Relaxed structures from a DFT study of Se on Si's site next to interstitial H in Si (Fd-3m)

They can include metastable forms and reference structures, such as a clean host or a free molecule. Learned potentials proposed many of the starting structures, and made any amorphous part.

A periodic cell (HSeSi215, net moment 1 μB), relaxed in HSE06:
217
Lattice="16.3327 0 0 0 0 16.3327 0 -16.3327 0" pbc="T T T"
Si 0.682 -15.651 0.68
Si 6.123 -15.653 0.681
Si 11.563 -15.652 0.685
Si 3.402 -12.931 0.679
Si 8.845 -12.932 0.682
Si 14.29 -12.926 0.685
Si 0.68 -10.21 0.681
Si 6.125 -10.208 0.681
Si 11.567 -10.209 0.681
Si 3.4 -7.488 0.682
Si 8.849 -7.484 0.678
Si 14.288 -7.508 0.702
Si 0.681 -4.77 0.685
Si 6.123 -4.766 0.681
Si 11.572 -4.76 0.679
Si 3.407 -2.043 0.685
Si 8.825 -2.045 0.702
Si 14.287 -2.046 0.685
Si 4.764 -14.29 2.04
Si 10.207 -14.29 2.046
Si 15.653 -14.29 2.04
Si 2.043 -11.569 2.04
Si 7.485 -11.569 2.042
Si 12.929 -11.568 2.044
Si 4.764 -8.847 2.042
Si 10.207 -8.847 2.041
Si 2.043 -6.126 2.046
Si 7.486 -6.126 2.041
Si 12.928 -6.127 2.043
Si 4.765 -3.404 2.044
Si 10.206 -3.405 2.043
Si 15.653 -3.405 2.042
Si 2.043 -0.68 2.04
Si 12.928 -0.68 2.042
Si 15.653 -8.859 2.054
Si 7.474 -0.68 2.054
Si 3.404 -15.652 3.399
Si 8.846 -15.653 3.404
Si 14.29 -15.651 3.399
Si 0.681 -12.929 3.399
Si 6.125 -12.93 3.402
Si 11.568 -12.929 3.403
Si 3.403 -10.208 3.402
Si 8.847 -10.208 3.402
Si 14.29 -10.214 3.408
Si 0.68 -7.487 3.404
Si 6.125 -7.486 3.402
Si 11.567 -7.486 3.404
Si 3.404 -4.765 3.403
Si 8.846 -4.766 3.404
Si 14.291 -4.766 3.401
Si 0.682 -2.042 3.399
Si 6.119 -2.043 3.408
Si 11.567 -2.042 3.401
Si 2.047 -14.286 4.757
Si 7.488 -14.29 4.763
Si 12.932 -14.29 4.76
Si 4.765 -11.568 4.762
Si 10.207 -11.569 4.764
Si 15.655 -11.568 4.763
Si 2.043 -8.845 4.763
Si 7.485 -8.847 4.763
Si 12.929 -8.849 4.762
Si 4.763 -6.125 4.764
Si 10.205 -6.128 4.766
Si 15.651 -6.125 4.764
Si 2.043 -3.401 4.76
Si 7.484 -3.404 4.762
Si 12.927 -3.406 4.758
Si 4.764 -0.678 4.763
Si 10.208 -0.682 4.764
Si 15.653 -0.68 4.757
Si 6.128 -15.652 6.123
Si 0.685 -15.648 6.112
Si 11.574 -15.647 6.122
Si 3.404 -12.929 6.124
Si 8.848 -12.931 6.125
Si 14.286 -12.923 6.118
Si 0.681 -10.205 6.123
Si 6.125 -10.208 6.125
Si 11.568 -10.209 6.123
Si 3.402 -7.485 6.125
Si 8.845 -7.488 6.127
Si 14.29 -7.49 6.121
Si 0.685 -4.759 6.122
Si 6.124 -4.765 6.123
Si 11.568 -4.765 6.124
Si 3.409 -2.047 6.118
Si 8.842 -2.043 6.121
Si 14.29 -2.043 6.112
Si 4.771 -14.286 7.481
Si 10.212 -14.292 7.486
Si 15.673 -14.266 7.461
Si 2.047 -11.562 7.481
Si 7.488 -11.569 7.485
Si 12.932 -11.565 7.484
Si 10.207 -8.851 7.484
Si 4.764 -8.845 7.485
Si 15.653 -8.846 7.485
Si 2.041 -6.121 7.486
Si 7.482 -6.126 7.484
Si 12.927 -6.133 7.479
Si 4.768 -3.401 7.484
Si 10.2 -3.406 7.479
Si 15.642 -3.404 7.476
Si 2.067 -0.659 7.461
Si 7.487 -0.68 7.485
Si 12.929 -0.691 7.476
Si 8.847 -15.651 8.845
Si 3.415 -15.648 8.842
Si 14.244 -15.575 8.769
Si 0.685 -12.918 8.842
Si 6.128 -12.929 8.846
Si 11.574 -12.927 8.842
Si 3.404 -10.205 8.846
Si 8.846 -10.21 8.848
Si 14.29 -10.204 8.846
Si 0.682 -7.486 8.845
Si 6.123 -7.487 8.848
Si 11.563 -7.49 8.847
Si 3.405 -4.759 8.842
Si 8.842 -4.77 8.847
Si 14.299 -4.779 8.833
Si 0.758 -2.089 8.77
Si 6.128 -2.042 8.846
Si 11.554 -2.034 8.833
Si 12.872 -3.46 10.139
Si 2.067 -14.266 10.187
Si 7.487 -14.29 10.207
Si 12.929 -14.282 10.218
Si 4.764 -11.568 10.205
Si 10.208 -11.569 10.209
Si 15.653 -11.562 10.207
Si 7.474 -8.859 10.207
Si 2.043 -8.846 10.207
Si 12.928 -8.848 10.207
Si 10.173 -6.159 10.207
Si 4.763 -6.125 10.209
Si 15.651 -6.133 10.209
Si 2.051 -3.404 10.218
Si 7.485 -3.405 10.207
Si 4.771 -0.68 10.207
Si 10.2 -0.682 10.209
Se 15.695 -0.638 10.165
Si 11.534 -4.799 11.545
Si 6.128 -15.651 11.57
Si 0.758 -15.575 11.616
Si 11.554 -15.639 11.561
Si 3.409 -12.923 11.574
Si 8.842 -12.926 11.57
Si 14.29 -12.918 11.57
Si 0.682 -10.204 11.57
Si 6.119 -10.214 11.57
Si 11.567 -10.207 11.569
Si 3.406 -7.49 11.57
Si 8.825 -7.508 11.572
Si 14.287 -7.491 11.573
Si 0.694 -4.779 11.561
Si 6.126 -4.766 11.569
Si 3.415 -2.043 11.57
Si 8.842 -2.046 11.573
Si 13.855 -2.478 12.005
Si 4.768 -14.29 12.928
Si 10.2 -14.285 12.933
Si 15.642 -14.282 12.931
Si 2.043 -11.565 12.928
Si 7.484 -11.568 12.931
Si 12.927 -11.563 12.933
Si 4.765 -8.849 12.931
Si 10.206 -8.849 12.932
Si 15.653 -8.848 12.932
Si 2.048 -6.133 12.933
Si 7.484 -6.127 12.932
Si 12.933 -6.121 12.927
Si 4.77 -3.406 12.933
Si 10.212 -3.399 12.927
H 12.975 -3.358 12.885
Si 2.051 -0.691 12.931
Si 7.485 -0.68 12.932
Si 15.721 -3.46 12.988
Si 12.872 -0.612 12.988
Si 8.842 -15.652 14.297
Si 3.406 -15.647 14.286
Si 14.299 -15.639 14.306
Si 0.685 -12.927 14.286
Si 6.124 -12.929 14.292
Si 11.568 -12.929 14.292
Si 3.404 -10.209 14.292
Si 8.846 -10.209 14.293
Si 14.291 -10.207 14.293
Si 0.681 -7.49 14.297
Si 6.123 -7.486 14.293
Si 11.572 -7.485 14.288
Si 3.404 -4.765 14.292
Si 8.848 -4.76 14.288
Si 14.315 -4.799 14.326
Si 0.694 -2.034 14.306
Si 6.126 -2.042 14.293
Si 11.534 -2.018 14.326
Si 2.041 -14.292 15.648
Si 10.211 -6.122 15.649
Si 12.933 -3.399 15.648
Si 7.482 -14.29 15.653
Si 12.927 -14.285 15.66
Si 4.763 -11.569 15.653
Si 10.205 -11.571 15.655
Si 15.651 -11.57 15.652
Si 2.043 -8.851 15.653
Si 7.486 -8.847 15.653
Si 12.928 -8.849 15.654
Si 15.653 -6.159 15.687
Si 4.762 -6.128 15.655
Si 2.048 -3.406 15.66
Si 7.484 -3.405 15.654
Si 4.763 -0.682 15.652
Si 10.173 -0.68 15.687
Si 15.651 -0.682 15.66

A periodic cell (HSeSi215, charge +1), relaxed in HSE06:
217
Lattice="16.3327 0 0 0 0 16.3327 0 -16.3327 0" pbc="T T T"
Si 11.539 -15.622 0.645
Si 0.746 -4.829 0.617
Si 6.123 -15.65 0.68
Si 0.677 -15.647 0.7
Si 3.399 -12.936 0.684
Si 8.846 -12.93 0.675
Si 14.289 -12.916 0.678
Si 0.684 -10.208 0.68
Si 6.139 -10.222 0.68
Si 11.567 -10.206 0.68
Si 3.441 -7.524 0.681
Si 8.852 -7.482 0.684
Si 14.294 -7.496 0.683
Si 6.125 -4.767 0.68
Si 11.564 -4.76 0.7
Si 3.412 -2.044 0.683
Si 8.833 -2.04 0.678
Se 14.274 -2.024 0.663
Si 4.768 -14.289 2.044
Si 10.199 -14.282 2.048
Si 15.651 -14.272 2.04
Si 2.044 -11.568 2.042
Si 7.493 -11.576 2.044
Si 12.928 -11.563 2.043
Si 4.788 -8.871 2.046
Si 10.205 -8.851 2.044
Si 15.657 -8.853 2.046
Si 2.083 -6.166 2.021
Si 7.485 -6.127 2.042
Si 12.921 -6.142 2.038
Si 4.77 -3.408 2.046
Si 10.189 -3.401 2.04
Si 2.059 -0.672 2.038
Si 7.48 -0.678 2.043
Si 12.861 -0.611 2.057
Si 16.097 -3.848 2.487
Si 8.842 -15.65 3.401
Si 3.412 -15.646 3.408
Si 14.31 -15.647 3.399
Si 0.687 -12.925 3.408
Si 6.127 -12.929 3.404
Si 11.567 -12.925 3.401
Si 3.406 -10.211 3.406
Si 8.845 -10.21 3.404
Si 14.291 -10.208 3.406
Si 0.679 -7.486 3.401
Si 6.128 -7.489 3.406
Si 11.563 -7.495 3.408
Si 3.403 -4.762 3.401
Si 8.842 -4.77 3.408
H 0.643 -4.726 3.365
Si 11.564 -2.061 3.399
Si 6.125 -2.041 3.406
Si 14.228 -4.829 3.468
Si 0.746 -1.979 3.467
Si 2.044 -14.291 4.766
Si 7.486 -14.289 4.766
Si 12.921 -14.294 4.758
Si 4.765 -11.571 4.767
Si 10.206 -11.569 4.766
Si 15.653 -11.568 4.766
Si 12.931 -8.852 4.771
Si 2.04 -8.848 4.762
Si 7.488 -8.848 4.767
Si 15.632 -6.167 4.805
Si 4.764 -6.123 4.762
Si 10.208 -6.127 4.766
Si 2.083 -3.383 4.805
Si 7.485 -3.403 4.766
Si 12.921 -3.399 4.781
Si 4.768 -0.682 4.771
Si 10.21 -0.671 4.758
Si 15.648 -0.672 4.781
Si 6.128 -15.651 6.125
Si 11.57 -15.653 6.126
Si 0.686 -15.646 6.133
Si 3.406 -12.932 6.128
Si 8.846 -12.929 6.125
Si 14.295 -12.936 6.121
Si 0.684 -10.211 6.128
Si 6.124 -10.208 6.126
Si 11.568 -10.211 6.125
Si 3.401 -7.484 6.123
Si 8.849 -7.49 6.128
Si 0.679 -4.762 6.124
Si 6.128 -4.767 6.128
Si 11.563 -4.769 6.133
Si 8.852 -2.045 6.121
Si 14.294 -2.044 6.134
Si 14.291 -7.524 6.163
Si 3.441 -2.042 6.163
Si 4.766 -14.294 7.488
Si 10.207 -14.29 7.485
Si 15.655 -14.289 7.49
Si 2.045 -11.571 7.487
Si 7.485 -11.568 7.486
Si 12.931 -11.573 7.483
Si 15.657 -8.872 7.51
Si 4.762 -8.846 7.484
Si 10.21 -8.849 7.488
Si 2.04 -6.123 7.486
Si 7.488 -6.128 7.487
Si 12.931 -6.132 7.49
Si 4.788 -3.408 7.51
Si 10.205 -3.405 7.49
Si 15.657 -3.408 7.492
Si 2.049 -0.682 7.49
Si 7.489 -0.681 7.483
Si 12.93 -0.68 7.487
Si 3.403 -15.651 8.85
Si 8.845 -15.65 8.843
Si 14.291 -15.65 8.845
Si 0.682 -12.929 8.849
Si 6.124 -12.929 8.846
Si 11.567 -12.928 8.843
Si 3.404 -10.208 8.846
Si 8.846 -10.208 8.846
Si 0.684 -7.489 8.85
Si 6.124 -7.487 8.846
Si 3.406 -4.767 8.85
Si 8.845 -4.765 8.849
Si 14.291 -4.767 8.847
Si 0.684 -2.041 8.847
Si 11.567 -2.041 8.845
Si 14.291 -10.222 8.861
Si 11.568 -7.486 8.85
Si 6.139 -2.042 8.861
Si 2.045 -14.289 10.208
Si 7.484 -14.29 10.206
Si 12.929 -14.287 10.202
Si 4.764 -11.568 10.207
Si 10.207 -11.567 10.206
Si 15.655 -11.576 10.215
Si 2.045 -8.848 10.21
Si 7.485 -8.848 10.207
Si 12.931 -8.844 10.211
Si 4.765 -6.128 10.21
Si 10.206 -6.128 10.208
Si 15.653 -6.127 10.207
Si 2.044 -3.403 10.207
Si 7.493 -3.405 10.215
Si 12.928 -3.405 10.202
Si 4.761 -0.681 10.211
Si 10.204 -0.68 10.202
Si 15.654 -0.678 10.202
Si 0.679 -15.65 11.564
Si 6.121 -15.65 11.567
Si 11.559 -15.642 11.555
Si 3.403 -12.929 11.568
Si 8.843 -12.926 11.565
Si 14.286 -12.93 11.568
Si 0.682 -10.21 11.567
Si 6.124 -10.208 11.568
Si 11.567 -10.205 11.567
Si 3.406 -7.49 11.571
Si 8.846 -7.486 11.568
Si 14.295 -7.482 11.574
Si 0.687 -4.77 11.564
Si 6.127 -4.766 11.567
Si 11.567 -4.762 11.564
Si 3.399 -2.045 11.574
Si 8.846 -2.037 11.568
Si 14.289 -2.04 11.555
Si 4.763 -14.29 12.928
Si 10.203 -14.286 12.925
Si 15.659 -14.282 12.921
Si 2.045 -11.569 12.928
Si 7.484 -11.567 12.929
Si 12.929 -11.563 12.926
Si 15.655 -8.851 12.927
Si 4.766 -8.849 12.932
Si 10.207 -8.846 12.928
Si 2.044 -6.127 12.929
Si 7.486 -6.128 12.927
Si 12.921 -6.119 12.932
Si 4.768 -3.405 12.927
Si 10.199 -3.41 12.921
Si 15.651 -3.401 12.911
Si 2.036 -0.671 12.932
Si 7.48 -0.68 12.926
Si 12.924 -0.674 12.903
Si 3.404 -15.653 14.292
Si 8.833 -15.642 14.281
Si 14.256 -15.622 14.26
Si 0.679 -12.925 14.289
Si 6.121 -12.928 14.289
Si 11.559 -12.917 14.281
Si 3.403 -10.211 14.29
Si 8.845 -10.205 14.289
Si 14.291 -10.206 14.289
Si 0.686 -7.495 14.285
Si 6.128 -7.486 14.29
Si 11.57 -7.487 14.292
Si 3.412 -4.769 14.285
Si 8.842 -4.762 14.289
Si 14.31 -4.76 14.286
Si 0.677 -2.061 14.286
Si 6.123 -2.041 14.289
Si 11.539 -2.006 14.26
Si 2.036 -14.294 15.643
Si 12.924 -14.264 15.646
Si 15.654 -11.563 15.649
Si 10.21 -6.119 15.643
Si 15.648 -6.142 15.643
Si 2.059 -3.399 15.643
Si 7.48 -3.405 15.649
Si 12.861 -3.418 15.583
Si 10.181 -0.674 15.646
Si 15.668 -0.611 15.583
Si 7.48 -14.287 15.651
Si 4.761 -11.573 15.653
Si 10.204 -11.563 15.651
Si 2.049 -8.851 15.653
Si 7.489 -8.844 15.653
Si 12.93 -8.848 15.652
Si 4.768 -6.132 15.653
Si 4.765 -0.68 15.652

A periodic cell (HSeSi215, charge +1), relaxed in HSE06:
217
Lattice="16.3327 0 0 0 0 16.3327 0 -16.3327 0" pbc="T T T"
Si 0.682 -15.652 0.68
Si 6.122 -15.653 0.677
Si 11.563 -15.653 0.684
Si 3.405 -12.928 0.678
Si 8.845 -12.932 0.682
Si 14.289 -12.927 0.684
Si 0.681 -10.211 0.677
Si 6.126 -10.207 0.68
Si 11.566 -10.21 0.681
Si 3.401 -7.488 0.682
Si 8.849 -7.484 0.678
Si 14.287 -7.51 0.704
Si 0.68 -4.771 0.684
Si 6.124 -4.767 0.681
Si 11.571 -4.762 0.68
Si 3.406 -2.044 0.684
Si 8.823 -2.046 0.704
Si 14.287 -2.046 0.686
Si 4.767 -14.289 2.037
Si 10.208 -14.29 2.044
Si 15.653 -14.289 2.039
Si 2.044 -11.567 2.037
Si 7.487 -11.568 2.04
Si 12.929 -11.567 2.043
Si 4.765 -8.846 2.04
Si 10.207 -8.846 2.04
Si 2.044 -6.125 2.044
Si 7.487 -6.126 2.04
Si 12.927 -6.128 2.044
Si 4.766 -3.404 2.043
Si 10.205 -3.406 2.044
Si 15.653 -3.405 2.041
Si 2.045 -0.68 2.039
Si 12.928 -0.68 2.041
Si 15.653 -8.861 2.055
Si 7.472 -0.68 2.055
Si 3.407 -15.651 3.396
Si 8.85 -15.653 3.405
Si 14.29 -15.649 3.396
Si 0.682 -12.926 3.396
Si 6.128 -12.929 3.4
Si 11.567 -12.927 3.402
Si 3.404 -10.206 3.4
Si 8.847 -10.207 3.401
Si 14.289 -10.215 3.409
Si 0.681 -7.483 3.405
Si 6.126 -7.486 3.401
Si 11.566 -7.487 3.404
Si 3.406 -4.766 3.402
Si 8.846 -4.767 3.404
Si 14.291 -4.766 3.4
Si 0.684 -2.043 3.396
Si 6.118 -2.044 3.409
Si 11.568 -2.042 3.401
Si 2.053 -14.281 4.749
Si 15.655 -0.678 4.749
Si 7.49 -14.289 4.761
Si 12.932 -14.289 4.757
Si 4.768 -11.565 4.759
Si 10.208 -11.568 4.762
Si 15.658 -11.568 4.762
Si 2.044 -8.843 4.761
Si 7.487 -8.846 4.762
Si 12.929 -8.849 4.761
Si 4.766 -6.125 4.762
Si 10.205 -6.128 4.765
Si 15.649 -6.12 4.768
Si 2.044 -3.401 4.757
Si 7.484 -3.404 4.761
Si 12.925 -3.408 4.757
Si 4.765 -0.675 4.762
Si 10.213 -0.684 4.768
Si 6.131 -15.651 6.12
Si 0.688 -15.645 6.097
Si 11.576 -15.643 6.126
Si 3.408 -12.925 6.119
Si 8.849 -12.928 6.122
Si 14.285 -12.921 6.115
Si 0.682 -10.202 6.12
Si 6.127 -10.206 6.123
Si 11.567 -10.208 6.121
Si 3.405 -7.484 6.122
Si 8.845 -7.488 6.126
Si 14.289 -7.49 6.121
Si 0.691 -4.757 6.126
Si 6.126 -4.766 6.121
Si 11.567 -4.766 6.123
Si 3.412 -2.048 6.115
Si 8.844 -2.044 6.121
Si 14.294 -2.04 6.104
Si 4.778 -14.281 7.475
Si 10.208 -14.292 7.486
Si 15.689 -14.26 7.454
Si 2.053 -11.555 7.475
Si 7.49 -11.567 7.483
Si 12.932 -11.563 7.483
Si 4.767 -8.843 7.483
Si 10.208 -8.85 7.484
Si 15.653 -8.845 7.483
Si 2.042 -6.126 7.486
Si 7.483 -6.125 7.484
Si 12.926 -6.133 7.479
Si 4.77 -3.401 7.483
Si 10.2 -3.408 7.479
Si 15.634 -3.399 7.48
Si 7.489 -0.68 7.483
Si 12.935 -0.699 7.48
Si 2.073 -0.645 7.454
Si 8.847 -15.652 8.846
Si 3.431 -15.645 8.839
Si 14.277 -15.583 8.777
Si 0.688 -12.902 8.839
Si 6.131 -12.926 8.845
Si 11.576 -12.932 8.837
Si 3.407 -10.202 8.845
Si 8.85 -10.211 8.847
Si 14.29 -10.201 8.843
Si 0.681 -7.486 8.846
Si 6.122 -7.483 8.847
Si 11.562 -7.49 8.847
Si 3.401 -4.757 8.837
Si 8.843 -4.771 8.847
Si 14.296 -4.781 8.837
Si 0.751 -2.056 8.777
Si 6.132 -2.043 8.843
Si 11.552 -2.037 8.837
Si 12.866 -3.467 10.144
Si 2.073 -14.26 10.171
Si 7.489 -14.289 10.207
Si 12.935 -14.286 10.226
Si 4.765 -11.568 10.202
Si 10.213 -11.574 10.211
Si 15.655 -11.555 10.205
Si 7.472 -8.861 10.207
Si 2.045 -8.845 10.207
Si 12.928 -8.847 10.207
Si 10.171 -6.163 10.207
Si 4.759 -6.12 10.211
Si 15.65 -6.134 10.21
Si 2.048 -3.399 10.226
Si 7.487 -3.406 10.206
Si 4.779 -0.678 10.205
Si 10.199 -0.683 10.21
Se 15.67 -0.663 10.19
Si 11.528 -4.805 11.548
Si 0.751 -15.583 11.583
Si 6.132 -15.649 11.57
Si 11.552 -15.643 11.564
Si 3.412 -12.921 11.575
Si 8.844 -12.927 11.571
Si 14.293 -12.91 11.567
Si 0.684 -10.202 11.57
Si 6.118 -10.215 11.571
Si 11.568 -10.207 11.568
Si 3.406 -7.49 11.571
Si 8.823 -7.51 11.573
Si 14.287 -7.492 11.573
Si 0.69 -4.781 11.564
Si 6.127 -4.766 11.568
Si 3.423 -2.04 11.567
Si 8.842 -2.046 11.573
Si 13.847 -2.487 12.013
Si 4.77 -14.289 12.928
Si 10.2 -14.285 12.934
Si 15.634 -14.286 12.925
Si 2.044 -11.563 12.928
Si 7.484 -11.567 12.931
Si 12.925 -11.563 12.935
Si 4.766 -8.849 12.931
Si 10.205 -8.85 12.933
Si 15.653 -8.847 12.932
Si 2.049 -6.133 12.934
Si 7.483 -6.128 12.933
Si 12.932 -6.124 12.928
Si 4.77 -3.408 12.935
Si 10.209 -3.401 12.928
H 12.969 -3.365 12.891
Si 2.048 -0.699 12.925
Si 7.487 -0.68 12.932
Si 15.716 -3.468 12.994
Si 12.866 -0.617 12.994
Si 8.843 -15.653 14.297
Si 3.401 -15.643 14.284
Si 14.296 -15.643 14.308
Si 0.691 -12.932 14.284
Si 6.126 -12.927 14.293
Si 11.567 -12.929 14.293
Si 3.406 -10.208 14.293
Si 8.846 -10.21 14.294
Si 14.291 -10.206 14.292
Si 0.68 -7.49 14.298
Si 6.124 -7.487 14.294
Si 11.571 -7.486 14.289
Si 3.404 -4.766 14.293
Si 8.847 -4.762 14.289
Si 14.312 -4.805 14.332
Si 0.69 -2.038 14.308
Si 6.127 -2.042 14.292
Si 11.528 -2.021 14.332
Si 15.649 -11.574 15.647
Si 10.21 -6.123 15.65
Si 4.759 -0.684 15.647
Si 2.042 -14.292 15.652
Si 7.483 -14.29 15.652
Si 12.926 -14.285 15.66
Si 4.766 -11.568 15.652
Si 10.205 -11.571 15.655
Si 2.044 -8.85 15.652
Si 7.487 -8.846 15.653
Si 12.927 -8.85 15.655
Si 15.653 -6.163 15.689
Si 4.762 -6.128 15.655
Si 2.049 -3.408 15.66
Si 7.483 -3.406 15.655
Si 12.932 -3.401 15.651
Si 10.171 -0.681 15.689
Si 15.65 -0.683 15.661
